Relaxed structures from a DFT study of Mg on Mo's site at the ⟨100⟩ edge dislocation in Mo (Im-3m)

They can include metastable forms and reference structures, such as a clean host or a free molecule. Learned potentials proposed many of the starting structures, and made any amorphous part.

The defect in the dipole's cell (MgMo587), relaxed in PBEsol with the first 380 atoms held:
588
Lattice="33.1361 0 0 0.0801 30.9729 2.2131 0 0 8.8525" pbc="T T T"
Mo 2.434 0.115 2.214
Mo 15.677 0.063 2.215
Mo 5.752 0.269 2.214
Mo 12.323 0.321 2.215
Mo 9.05 0.395 2.215
Mo 17.471 2.063 2.214
Mo 3.99 2.324 2.214
Mo 14.122 2.3 2.215
Mo 7.349 2.524 2.214
Mo 10.694 2.629 2.215
Mo 15.973 4.303 2.215
Mo 5.458 4.538 2.214
Mo 12.685 4.525 2.216
Mo 8.857 4.796 2.215
Mo 11.289 6.626 2.218
Mo 14.548 6.554 2.215
Mo 6.757 6.777 2.215
Mo 13.34 8.846 2.216
Mo 7.712 9.121 2.216
Mo 10.466 9.086 2.216
Mo 14.979 11.032 2.215
Mo 12.019 11.245 2.215
Mo 6.087 11.284 2.215
Mo 9.059 11.44 2.216
Mo 16.539 13.212 2.215
Mo 13.554 13.409 2.215
Mo 4.524 13.46 2.214
Mo 7.526 13.598 2.215
Mo 10.556 13.59 2.215
Mo 18.055 15.391 2.215
Mo 2.993 15.645 2.214
Mo 15.066 15.583 2.214
Mo 6.005 15.781 2.215
Mo 9.036 15.83 2.215
Mo 12.066 15.757 2.214
Mo 19.566 17.566 2.213
Mo 1.456 17.835 2.215
Mo 16.581 17.763 2.214
Mo 13.58 17.935 2.214
Mo 4.477 17.969 2.215
Mo 10.555 18.044 2.214
Mo 7.514 18.054 2.215
Mo 24.062 19.534 2.213
Mo 21.101 19.73 2.213
Mo 27.034 19.691 2.214
Mo 18.141 19.942 2.214
Mo 30.007 19.87 2.215
Mo 33.016 20.023 2.215
Mo 15.141 20.119 2.214
Mo 2.918 20.157 2.215
Mo 12.102 20.246 2.214
Mo 5.977 20.26 2.215
Mo 9.043 20.297 2.214
Mo 22.655 21.888 2.212
Mo 25.409 21.853 2.213
Mo 28.334 22.049 2.214
Mo 19.781 22.128 2.212
Mo 31.36 22.201 2.214
Mo 1.3 22.333 2.214
Mo 16.776 22.287 2.213
Mo 4.4 22.446 2.214
Mo 13.705 22.431 2.213
Mo 7.506 22.517 2.214
Mo 10.61 22.515 2.213
Mo 26.363 24.197 2.214
Mo 21.832 24.349 2.211
Mo 18.573 24.421 2.213
Mo 29.548 24.352 2.214
Mo 32.73 24.48 2.214
Mo 2.761 24.602 2.214
Mo 15.397 24.58 2.213
Mo 5.925 24.702 2.214
Mo 9.081 24.747 2.214
Mo 12.236 24.702 2.214
Mo 24.264 26.178 2.214
Mo 20.435 26.449 2.213
Mo 27.663 26.436 2.214
Mo 30.955 26.588 2.214
Mo 1.064 26.721 2.214
Mo 17.148 26.671 2.214
Mo 4.29 26.847 2.214
Mo 13.915 26.841 2.214
Mo 7.504 26.938 2.214
Mo 10.705 26.945 2.214
Mo 22.427 28.345 2.214
Mo 25.771 28.451 2.214
Mo 29.13 28.65 2.214
Mo 18.998 28.674 2.214
Mo 32.45 28.802 2.214
Mo 2.599 28.945 2.214
Mo 15.65 28.911 2.214
Mo 5.874 29.08 2.214
Mo 12.366 29.101 2.214
Mo 9.124 29.161 2.214
Mo 20.797 30.653 2.214
Mo 17.444 30.911 2.214
Mo 4.091 0.192 4.427
Mo 13.983 0.196 4.428
Mo 7.407 0.346 4.428
Mo 10.68 0.395 4.428
Mo 15.801 2.174 4.428
Mo 5.661 2.414 4.427
Mo 12.339 2.514 4.428
Mo 9 2.595 4.428
Mo 14.342 4.405 4.428
Mo 7.144 4.661 4.428
Mo 10.455 4.899 4.429
Mo 16.128 6.475 4.428
Mo 12.932 6.615 4.43
Mo 5.148 6.69 4.428
Mo 8.415 6.878 4.427
Mo 14.824 8.769 4.429
Mo 11.86 8.926 4.429
Mo 6.259 9.002 4.428
Mo 9.098 9.301 4.43
Mo 16.474 10.94 4.428
Mo 13.495 11.123 4.428
Mo 4.602 11.191 4.428
Mo 7.555 11.398 4.428
Mo 10.557 11.389 4.429
Mo 15.046 13.31 4.428
Mo 6.022 13.54 4.428
Mo 12.062 13.508 4.428
Mo 9.043 13.622 4.428
Mo 16.56 15.487 4.427
Mo 4.498 15.715 4.428
Mo 13.567 15.676 4.427
Mo 7.518 15.821 4.428
Mo 10.553 15.811 4.428
Mo 21.059 17.467 4.427
Mo 18.075 17.664 4.427
Mo 33.089 17.759 4.428
Mo 2.965 17.906 4.428
Mo 15.084 17.856 4.427
Mo 5.994 18.022 4.428
Mo 12.071 18.002 4.427
Mo 9.035 18.062 4.428
Mo 22.563 19.585 4.426
Mo 25.565 19.577 4.427
Mo 28.519 19.783 4.427
Mo 19.626 19.851 4.427
Mo 31.508 19.949 4.428
Mo 16.647 20.034 4.427
Mo 1.396 20.094 4.428
Mo 4.446 20.214 4.428
Mo 13.624 20.189 4.427
Mo 7.51 20.289 4.427
Mo 10.575 20.283 4.427
Mo 24.022 21.673 4.425
Mo 21.261 22.048 4.425
Mo 26.861 21.973 4.427
Mo 29.839 22.131 4.427
Mo 18.297 22.206 4.426
Mo 32.895 22.269 4.428
Mo 2.85 22.392 4.428
Mo 15.249 22.365 4.427
Mo 5.954 22.488 4.427
Mo 9.06 22.527 4.427
Mo 12.161 22.481 4.427
Mo 24.705 24.096 4.428
Mo 27.972 24.284 4.427
Mo 20.189 24.36 4.425
Mo 31.15 24.417 4.427
Mo 1.182 24.542 4.427
Mo 16.993 24.499 4.427
Mo 13.82 24.648 4.426
Mo 4.346 24.657 4.427
Mo 7.506 24.734 4.427
Mo 10.661 24.736 4.427
Mo 22.665 26.076 4.426
Mo 25.977 26.314 4.427
Mo 29.329 26.518 4.427
Mo 18.779 26.569 4.427
Mo 32.583 26.655 4.427
Mo 2.68 26.786 4.427
Mo 15.537 26.76 4.427
Mo 5.898 26.898 4.427
Mo 12.31 26.905 4.427
Mo 9.107 26.956 4.427
Mo 24.12 28.38 4.427
Mo 20.781 28.46 4.426
Mo 27.459 28.56 4.428
Mo 30.798 28.727 4.428
Mo 17.319 28.801 4.427
Mo 0.96 28.874 4.427
Mo 4.24 29.016 4.427
Mo 14.005 29.014 4.428
Mo 7.503 29.132 4.427
Mo 10.745 29.151 4.428
Mo 19.138 30.778 4.427
Mo 2.434 0.115 6.641
Mo 15.677 0.063 6.641
Mo 5.753 0.269 6.64
Mo 12.323 0.321 6.641
Mo 9.05 0.395 6.641
Mo 17.471 2.063 6.641
Mo 3.99 2.324 6.64
Mo 14.122 2.3 6.641
Mo 7.349 2.524 6.641
Mo 10.694 2.629 6.641
Mo 15.973 4.303 6.641
Mo 5.458 4.538 6.64
Mo 12.685 4.525 6.642
Mo 8.857 4.797 6.641
Mo 11.289 6.626 6.643
Mo 14.548 6.554 6.642
Mo 6.757 6.777 6.641
Mo 13.34 8.846 6.643
Mo 7.712 9.121 6.642
Mo 10.466 9.086 6.643
Mo 14.979 11.032 6.641
Mo 12.019 11.245 6.641
Mo 6.087 11.284 6.641
Mo 9.059 11.44 6.642
Mo 16.539 13.212 6.641
Mo 13.554 13.409 6.641
Mo 4.524 13.46 6.64
Mo 7.526 13.598 6.641
Mo 10.556 13.59 6.641
Mo 18.055 15.391 6.641
Mo 2.993 15.645 6.641
Mo 15.066 15.583 6.64
Mo 6.005 15.781 6.641
Mo 9.036 15.83 6.641
Mo 12.066 15.757 6.641
Mo 19.566 17.566 6.64
Mo 1.456 17.835 6.641
Mo 16.581 17.763 6.64
Mo 13.58 17.935 6.64
Mo 4.477 17.969 6.641
Mo 10.555 18.044 6.64
Mo 7.514 18.054 6.641
Mo 24.062 19.534 6.639
Mo 21.101 19.73 6.64
Mo 27.034 19.691 6.64
Mo 18.141 19.942 6.64
Mo 30.007 19.87 6.641
Mo 33.016 20.023 6.641
Mo 15.141 20.119 6.64
Mo 2.918 20.157 6.641
Mo 12.102 20.246 6.64
Mo 5.977 20.26 6.641
Mo 9.043 20.297 6.64
Mo 22.655 21.888 6.638
Mo 25.409 21.853 6.639
Mo 28.334 22.049 6.641
Mo 19.781 22.128 6.638
Mo 31.36 22.201 6.641
Mo 1.3 22.333 6.641
Mo 16.776 22.287 6.639
Mo 4.4 22.446 6.641
Mo 13.705 22.431 6.64
Mo 7.506 22.517 6.64
Mo 10.61 22.515 6.64
Mo 26.363 24.197 6.64
Mo 21.832 24.348 6.638
Mo 18.573 24.421 6.639
Mo 29.548 24.352 6.64
Mo 32.73 24.48 6.64
Mo 2.761 24.602 6.641
Mo 15.397 24.58 6.64
Mo 5.925 24.702 6.64
Mo 9.081 24.747 6.64
Mo 12.236 24.702 6.64
Mo 24.264 26.178 6.64
Mo 20.435 26.449 6.639
Mo 27.662 26.436 6.641
Mo 30.955 26.588 6.64
Mo 1.064 26.721 6.64
Mo 17.148 26.671 6.64
Mo 4.29 26.847 6.64
Mo 13.915 26.841 6.64
Mo 7.504 26.938 6.64
Mo 10.705 26.945 6.64
Mo 22.427 28.345 6.64
Mo 25.771 28.451 6.64
Mo 29.13 28.65 6.641
Mo 18.998 28.674 6.64
Mo 32.45 28.802 6.641
Mo 2.599 28.945 6.64
Mo 15.65 28.911 6.64
Mo 5.874 29.08 6.64
Mo 12.366 29.101 6.641
Mo 9.124 29.161 6.64
Mo 20.797 30.653 6.64
Mo 17.444 30.911 6.64
Mo 4.091 0.192 8.854
Mo 13.983 0.196 8.854
Mo 7.407 0.346 8.854
Mo 10.68 0.395 8.855
Mo 15.801 2.174 8.855
Mo 5.661 2.414 8.854
Mo 12.339 2.514 8.855
Mo 9 2.595 8.855
Mo 14.341 4.405 8.855
Mo 7.144 4.661 8.855
Mo 10.456 4.897 8.856
Mo 16.128 6.475 8.855
Mo 12.932 6.615 8.857
Mo 5.148 6.69 8.855
Mo 8.415 6.878 8.854
Mo 14.824 8.769 8.856
Mo 11.86 8.926 8.856
Mo 6.259 9.002 8.855
Mo 9.098 9.301 8.856
Mo 16.474 10.94 8.855
Mo 13.495 11.123 8.855
Mo 4.602 11.192 8.854
Mo 7.555 11.398 8.854
Mo 10.557 11.389 8.855
Mo 15.046 13.31 8.855
Mo 6.022 13.54 8.855
Mo 12.062 13.508 8.855
Mo 9.043 13.622 8.855
Mo 16.56 15.487 8.854
Mo 4.498 15.715 8.855
Mo 13.567 15.676 8.854
Mo 7.518 15.821 8.855
Mo 10.553 15.811 8.854
Mo 21.059 17.467 8.853
Mo 18.075 17.664 8.854
Mo 33.089 17.759 8.855
Mo 2.965 17.906 8.854
Mo 15.084 17.856 8.854
Mo 5.994 18.022 8.855
Mo 12.071 18.002 8.854
Mo 9.035 18.062 8.854
Mo 22.563 19.585 8.853
Mo 25.565 19.577 8.854
Mo 28.519 19.783 8.854
Mo 19.626 19.851 8.853
Mo 31.508 19.949 8.854
Mo 16.647 20.034 8.854
Mo 1.396 20.094 8.855
Mo 4.446 20.214 8.854
Mo 13.624 20.189 8.854
Mo 7.51 20.289 8.854
Mo 10.575 20.283 8.854
Mo 24.022 21.673 8.852
Mo 21.261 22.048 8.852
Mo 26.862 21.973 8.853
Mo 29.839 22.131 8.854
Mo 18.297 22.206 8.853
Mo 32.895 22.269 8.854
Mo 2.85 22.392 8.854
Mo 15.249 22.365 8.853
Mo 5.954 22.488 8.854
Mo 9.06 22.527 8.854
Mo 12.161 22.481 8.854
Mo 24.705 24.096 8.854
Mo 27.972 24.284 8.854
Mo 20.189 24.36 8.852
Mo 31.15 24.417 8.854
Mo 1.182 24.542 8.854
Mo 16.992 24.499 8.854
Mo 13.82 24.648 8.853
Mo 4.346 24.657 8.854
Mo 7.506 24.734 8.854
Mo 10.661 24.736 8.853
Mo 22.666 26.076 8.853
Mo 25.977 26.314 8.854
Mo 29.329 26.518 8.854
Mo 18.779 26.569 8.853
Mo 32.583 26.655 8.854
Mo 2.68 26.786 8.854
Mo 15.537 26.76 8.854
Mo 5.898 26.898 8.854
Mo 12.31 26.905 8.854
Mo 9.107 26.956 8.854
Mo 24.121 28.38 8.854
Mo 20.781 28.46 8.853
Mo 27.459 28.56 8.855
Mo 30.798 28.727 8.854
Mo 17.319 28.801 8.854
Mo 0.96 28.874 8.854
Mo 4.24 29.016 8.854
Mo 14.005 29.014 8.854
Mo 7.503 29.132 8.854
Mo 10.745 29.151 8.854
Mo 19.138 30.778 8.854
Mo 23.997 1.816 2.217
Mo 20.754 1.873 2.214
Mo 27.246 1.894 2.213
Mo 30.522 2.031 2.217
Mo 0.671 2.171 2.214
Mo 22.417 4.03 2.216
Mo 25.617 4.029 2.209
Mo 19.206 4.133 2.215
Mo 28.829 4.122 2.21
Mo 32.054 4.254 2.215
Mo 2.166 4.386 2.215
Mo 24.036 6.227 2.21
Mo 20.884 6.273 2.217
Mo 27.196 6.293 2.236
Mo 17.724 6.394 2.215
Mo 30.363 6.372 2.209
Mo 0.391 6.494 2.217
Mo 3.572 6.622 2.214
Mo 19.412 8.543 2.216
Mo 22.502 8.46 2.223
Mo 25.589 8.459 2.171
Mo 28.746 8.531 2.173
Mo 31.829 8.643 2.222
Mo 16.343 8.687 2.215
Mo 1.764 8.773 2.215
Mo 4.789 8.926 2.214
Mo 21.018 10.728 2.217
Mo 24.076 10.678 2.209
Mo 27.144 10.699 2.234
Mo 30.205 10.819 2.209
Mo 17.98 10.856 2.215
Mo 0.105 10.951 2.216
Mo 3.114 11.105 2.213
Mo 22.567 12.929 2.215
Mo 25.609 12.927 2.209
Mo 19.541 13.04 2.215
Mo 28.643 13.013 2.209
Mo 31.663 13.138 2.215
Mo 1.531 13.296 2.215
Mo 24.084 15.142 2.217
Mo 21.054 15.218 2.214
Mo 27.115 15.195 2.212
Mo 30.128 15.328 2.217
Mo 33.128 15.487 2.214
Mo 22.564 17.387 2.212
Mo 25.594 17.377 2.214
Mo 28.597 17.515 2.216
Mo 31.589 17.682 2.214
Mo 24.071 30.582 2.214
Mo 27.368 30.704 2.215
Mo 30.686 30.86 2.214
Mo 0.776 0.039 4.427
Mo 22.372 1.82 4.427
Mo 25.617 1.843 4.428
Mo 19.112 1.96 4.427
Mo 28.881 1.96 4.428
Mo 32.166 2.095 4.428
Mo 2.326 2.246 4.427
Mo 24.016 4.021 4.428
Mo 20.815 4.068 4.428
Mo 27.222 4.07 4.428
Mo 17.585 4.215 4.428
Mo 30.437 4.191 4.428
Mo 0.532 4.318 4.428
Mo 3.789 4.457 4.427
Mo 22.451 6.238 4.428
Mo 25.586 6.201 4.428
Mo 19.3 6.326 4.429
Mo 28.809 6.277 4.428
Mo 31.946 6.432 4.428
Mo 1.972 6.557 4.427
Mo 20.971 8.493 4.428
Mo 24.095 8.45 4.428
Mg 27.167 8.48 4.428
Mo 17.876 8.609 4.429
Mo 30.237 8.584 4.428
Mo 0.215 8.706 4.428
Mo 3.278 8.844 4.428
Mo 22.539 10.693 4.428
Mo 25.588 10.728 4.428
Mo 19.495 10.786 4.428
Mo 28.695 10.802 4.428
Mo 31.731 10.883 4.428
Mo 1.615 11.025 4.427
Mo 24.087 12.91 4.427
Mo 21.053 12.972 4.428
Mo 27.127 12.963 4.427
Mo 18.038 13.117 4.428
Mo 30.154 13.065 4.428
Mo 33.165 13.215 4.427
Mo 3.026 13.377 4.427
Mo 22.564 15.169 4.427
Mo 25.602 15.153 4.427
Mo 19.551 15.3 4.428
Mo 28.623 15.259 4.427
Mo 31.63 15.411 4.428
Mo 1.494 15.568 4.428
Mo 24.077 17.353 4.427
Mo 27.098 17.434 4.427
Mo 30.093 17.596 4.428
Mo 22.439 30.576 4.427
Mo 25.713 30.627 4.428
Mo 29.03 30.781 4.428
Mo 32.344 30.933 4.426
Mo 23.997 1.816 6.638
Mo 20.754 1.872 6.641
Mo 27.247 1.894 6.643
Mo 30.521 2.031 6.638
Mo 0.671 2.172 6.641
Mo 22.417 4.03 6.641
Mo 25.618 4.029 6.646
Mo 19.206 4.133 6.641
Mo 28.829 4.122 6.646
Mo 32.054 4.254 6.641
Mo 2.166 4.386 6.64
Mo 24.036 6.226 6.647
Mo 20.884 6.273 6.639
Mo 27.196 6.293 6.62
Mo 17.724 6.394 6.642
Mo 30.363 6.373 6.646
Mo 0.39 6.494 6.639
Mo 3.572 6.622 6.641
Mo 19.412 8.543 6.641
Mo 22.502 8.459 6.635
Mo 31.829 8.643 6.634
Mo 16.343 8.687 6.642
Mo 1.764 8.773 6.639
Mo 4.789 8.925 6.641
Mo 21.018 10.727 6.639
Mo 24.075 10.679 6.646
Mo 27.144 10.699 6.621
Mo 30.205 10.819 6.646
Mo 17.98 10.856 6.643
Mo 0.105 10.951 6.638
Mo 3.113 11.105 6.641
Mo 22.567 12.929 6.64
Mo 25.608 12.927 6.646
Mo 19.541 13.04 6.641
Mo 28.643 13.013 6.646
Mo 31.663 13.138 6.64
Mo 1.531 13.296 6.64
Mo 24.083 15.142 6.637
Mo 21.054 15.218 6.641
Mo 27.115 15.196 6.641
Mo 30.128 15.327 6.638
Mo 33.129 15.487 6.641
Mo 22.564 17.387 6.641
Mo 25.594 17.377 6.64
Mo 28.597 17.515 6.641
Mo 31.59 17.682 6.642
Mo 24.07 30.579 6.641
Mo 27.368 30.705 6.641
Mo 30.687 30.857 6.641
Mo 25.589 8.458 6.684
Mo 28.746 8.53 6.685
Mo 0.778 0.038 8.854
Mo 22.374 1.822 8.853
Mo 25.617 1.838 8.854
Mo 19.115 1.961 8.854
Mo 28.881 1.956 8.854
Mo 32.162 2.099 8.854
Mo 2.323 2.247 8.854
Mo 24.015 4.016 8.855
Mo 20.812 4.069 8.854
Mo 27.222 4.086 8.854
Mo 17.584 4.215 8.854
Mo 30.439 4.187 8.854
Mo 0.537 4.32 8.854
Mo 3.791 4.457 8.854
Mo 22.463 6.241 8.855
Mo 25.618 6.228 8.854
Mo 19.3 6.326 8.855
Mo 28.771 6.305 8.855
Mo 31.934 6.435 8.855
Mo 1.971 6.557 8.854
Mo 24.063 8.446 8.855
Mo 20.967 8.493 8.854
Mo 27.167 8.488 8.855
Mo 17.874 8.609 8.855
Mo 30.268 8.583 8.854
Mo 0.219 8.705 8.854
Mo 3.279 8.844 8.854
Mo 22.549 10.688 8.854
Mo 25.614 10.699 8.854
Mo 19.497 10.786 8.855
Mo 28.672 10.775 8.854
Mo 31.722 10.877 8.854
Mo 1.613 11.026 8.854
Mo 24.086 12.914 8.854
Mo 27.127 12.946 8.854
Mo 21.05 12.972 8.854
Mo 18.036 13.118 8.854
Mo 30.156 13.07 8.854
Mo 0.031 13.215 8.854
Mo 3.027 13.378 8.853
Mo 22.567 15.165 8.854
Mo 25.603 15.156 8.853
Mo 19.553 15.299 8.854
Mo 28.623 15.263 8.854
Mo 31.628 15.409 8.854
Mo 1.492 15.568 8.854
Mo 24.078 17.351 8.853
Mo 27.098 17.436 8.853
Mo 30.093 17.595 8.854
Mo 22.44 30.576 8.854
Mo 25.713 30.627 8.853
Mo 29.03 30.781 8.854
Mo 32.344 30.933 8.856

The defect in the perfect supercell (MgMo251), relaxed in PBEsol with the first 46 atoms held:
252
Lattice="21.9088 0 0 10.9544 19.9182 0 0 0 8.8525" pbc="T T T"
Mo 10.954 2.213 0
Mo 10.954 6.639 0
Mo 9.39 8.853 0
Mo 12.519 8.853 0
Mo 17.214 11.066 0
Mo 20.344 11.066 0
Mo 23.474 11.066 0
Mo 26.604 11.066 0
Mo 21.909 13.279 0
Mo 21.909 17.705 0
Mo 10.954 0 2.213
Mo 10.954 4.426 2.213
Mo 9.39 6.639 2.213
Mo 12.519 6.639 2.213
Mo 7.825 8.853 2.213
Mo 10.954 8.853 2.213
Mo 14.084 8.853 2.213
Mo 18.779 11.066 2.213
Mo 21.909 11.066 2.213
Mo 25.039 11.066 2.213
Mo 20.344 13.279 2.213
Mo 23.474 13.279 2.213
Mo 21.909 15.492 2.213
Mo 10.954 2.213 4.426
Mo 10.954 6.639 4.426
Mo 9.39 8.853 4.426
Mo 12.519 8.853 4.426
Mo 17.214 11.066 4.426
Mo 20.344 11.066 4.426
Mo 23.474 11.066 4.426
Mo 26.604 11.066 4.426
Mo 21.909 13.279 4.426
Mo 21.909 17.705 4.426
Mo 10.954 0 6.639
Mo 10.954 4.426 6.639
Mo 9.39 6.639 6.639
Mo 12.519 6.639 6.639
Mo 7.825 8.853 6.639
Mo 10.954 8.853 6.639
Mo 14.084 8.853 6.639
Mo 18.779 11.066 6.639
Mo 21.909 11.066 6.639
Mo 25.039 11.066 6.639
Mo 20.344 13.279 6.639
Mo 23.474 13.279 6.639
Mo 21.909 15.492 6.639
Mg 0 0 -0.001
Mo 6.253 0 0
Mo 9.387 0 0.001
Mo 15.656 0 0
Mo 18.806 0 0
Mo 4.703 2.213 -0.001
Mo 7.826 2.213 -0.001
Mo 14.082 2.213 0
Mo 17.205 2.214 0
Mo 1.592 2.252 0
Mo 20.314 2.255 -0.001
Mo 3.128 4.422 0
Mo 6.256 4.427 0
Mo 9.389 4.426 -0.001
Mo 12.519 4.426 0
Mo 15.652 4.427 -0.001
Mo 18.78 4.422 -0.001
Mo 4.698 6.644 0
Mo 7.828 6.641 -0.001
Mo 14.081 6.641 0
Mo 17.21 6.644 -0.001
Mo 23.473 6.638 0
Mo 6.259 8.849 0
Mo 15.65 8.85 0
Mo 18.779 8.853 -0.001
Mo 21.909 8.851 0
Mo 25.039 8.852 -0.001
Mo 7.824 11.066 0
Mo 10.954 11.067 0
Mo 14.085 11.065 0
Mo 9.39 13.28 -0.001
Mo 12.52 13.28 0.001
Mo 15.653 13.274 0
Mo 18.782 13.277 0
Mo 25.036 13.277 0
Mo 28.166 13.273 0
Mo 10.954 15.485 0
Mo 14.083 15.496 0
Mo 17.211 15.491 0
Mo 20.344 15.492 -0.001
Mo 23.475 15.492 0
Mo 26.607 15.491 -0.001
Mo 12.55 17.663 0
Mo 15.658 17.704 0
Mo 18.781 17.705 0
Mo 25.037 17.705 0
Mo 28.16 17.704 0
Mo 31.271 17.666 0
Mo 4.704 0.001 2.205
Mo 7.828 0 2.211
Mo 14.081 0 2.213
Mo 17.204 0 2.207
Mo 3.133 2.214 2.219
Mo 6.26 2.213 2.211
Mo 9.389 2.213 2.214
Mo 12.519 2.213 2.213
Mo 15.648 2.213 2.211
Mo 18.774 2.213 2.218
Mo 21.909 2.193 2.19
Mo 4.694 4.426 2.213
Mo 7.825 4.427 2.212
Mo 14.084 4.426 2.212
Mo 17.215 4.425 2.212
Mo 20.346 4.433 2.218
Mo 23.473 4.434 2.218
Mo 6.261 6.639 2.213
Mo 15.649 6.639 2.213
Mo 18.779 6.636 2.209
Mo 21.908 6.64 2.214
Mo 25.038 6.636 2.21
Mo 17.214 8.855 2.213
Mo 20.344 8.853 2.212
Mo 23.475 8.854 2.212
Mo 26.605 8.856 2.214
Mo 6.258 11.061 2.213
Mo 9.389 11.065 2.213
Mo 12.519 11.065 2.213
Mo 15.65 11.062 2.215
Mo 7.824 13.282 2.209
Mo 10.955 13.279 2.215
Mo 14.085 13.282 2.21
Mo 17.214 13.278 2.213
Mo 26.603 13.278 2.213
Mo 9.39 15.485 2.218
Mo 12.517 15.484 2.22
Mo 15.648 15.492 2.213
Mo 18.779 15.492 2.212
Mo 25.038 15.491 2.212
Mo 28.168 15.492 2.212
Mo 10.954 17.724 2.192
Mo 14.088 17.705 2.218
Mo 17.215 17.705 2.212
Mo 20.344 17.704 2.214
Mo 23.474 17.705 2.214
Mo 26.603 17.705 2.21
Mo 29.73 17.704 2.218
Mo 1.59 0 2.253
Mo 20.314 -0.001 2.252
Mo 0 0 4.426
Mo 3.127 0.001 4.425
Mo 6.254 0 4.426
Mo 9.389 0 4.425
Mo 12.519 0 4.427
Mo 15.655 0 4.426
Mo 18.782 -0.002 4.427
Mo 1.562 2.227 4.427
Mo 4.692 2.211 4.426
Mo 7.825 2.214 4.426
Mo 14.084 2.213 4.426
Mo 17.218 2.21 4.426
Mo 20.348 2.226 4.424
Mo 3.128 4.427 4.426
Mo 6.259 4.426 4.426
Mo 9.389 4.426 4.426
Mo 12.518 4.426 4.425
Mo 15.649 4.425 4.426
Mo 18.78 4.427 4.426
Mo 21.909 4.419 4.425
Mo 4.696 6.642 4.426
Mo 7.825 6.639 4.426
Mo 14.084 6.639 4.426
Mo 17.214 6.64 4.426
Mo 20.344 6.643 4.425
Mo 23.475 6.644 4.426
Mo 6.26 8.85 4.426
Mo 15.649 8.85 4.426
Mo 18.779 8.851 4.426
Mo 21.908 8.854 4.426
Mo 25.038 8.851 4.426
Mo 7.825 11.068 4.426
Mo 10.955 11.065 4.426
Mo 14.085 11.067 4.426
Mo 9.389 13.275 4.426
Mo 12.519 13.275 4.427
Mo 15.649 13.277 4.426
Mo 18.779 13.279 4.426
Mo 25.039 13.279 4.426
Mo 28.167 13.276 4.426
Mo 10.955 15.499 4.426
Mo 14.083 15.491 4.426
Mo 17.214 15.492 4.426
Mo 20.345 15.492 4.427
Mo 23.474 15.492 4.426
Mo 26.605 15.492 4.426
Mo 29.735 15.491 4.426
Mo 12.515 17.692 4.427
Mo 15.645 17.708 4.426
Mo 18.779 17.705 4.426
Mo 25.038 17.704 4.426
Mo 28.171 17.707 4.426
Mo 31.302 17.691 4.425
Mo 1.595 0.001 6.599
Mo 4.705 0 6.645
Mo 7.828 0 6.638
Mo 14.08 -0.001 6.641
Mo 17.205 -0.001 6.646
Mo 20.319 0 6.598
Mo 3.133 2.214 6.633
Mo 6.261 2.213 6.642
Mo 9.389 2.213 6.638
Mo 12.519 2.213 6.638
Mo 15.648 2.213 6.641
Mo 18.776 2.213 6.633
Mo 4.695 4.426 6.64
Mo 7.825 4.427 6.64
Mo 14.084 4.426 6.64
Mo 17.216 4.425 6.639
Mo 20.346 4.434 6.632
Mo 23.474 4.433 6.634
Mo 6.26 6.639 6.639
Mo 15.649 6.639 6.639
Mo 18.778 6.636 6.643
Mo 21.908 6.639 6.637
Mo 25.039 6.636 6.642
Mo 17.213 8.855 6.638
Mo 20.344 8.853 6.639
Mo 23.474 8.854 6.639
Mo 26.605 8.857 6.639
Mo 6.259 11.061 6.638
Mo 9.389 11.065 6.64
Mo 12.52 11.065 6.64
Mo 15.65 11.062 6.639
Mo 7.825 13.282 6.642
Mo 10.955 13.278 6.638
Mo 14.085 13.281 6.643
Mo 17.214 13.278 6.639
Mo 26.603 13.278 6.639
Mo 9.39 15.485 6.633
Mo 12.518 15.485 6.634
Mo 15.648 15.492 6.64
Mo 18.779 15.492 6.64
Mo 25.038 15.491 6.64
Mo 28.169 15.492 6.639
Mo 14.089 17.704 6.633
Mo 17.215 17.705 6.641
Mo 20.344 17.705 6.639
Mo 23.474 17.704 6.638
Mo 26.603 17.704 6.641
Mo 29.73 17.704 6.633
Mo 21.909 2.195 6.66
Mo 10.955 17.725 6.662
Mo 3.103 0 8.852
Mo 12.521 0 8.852
Mo 21.909 4.433 8.852
Mo 20.343 6.638 8.851
Mo 29.735 15.496 8.851
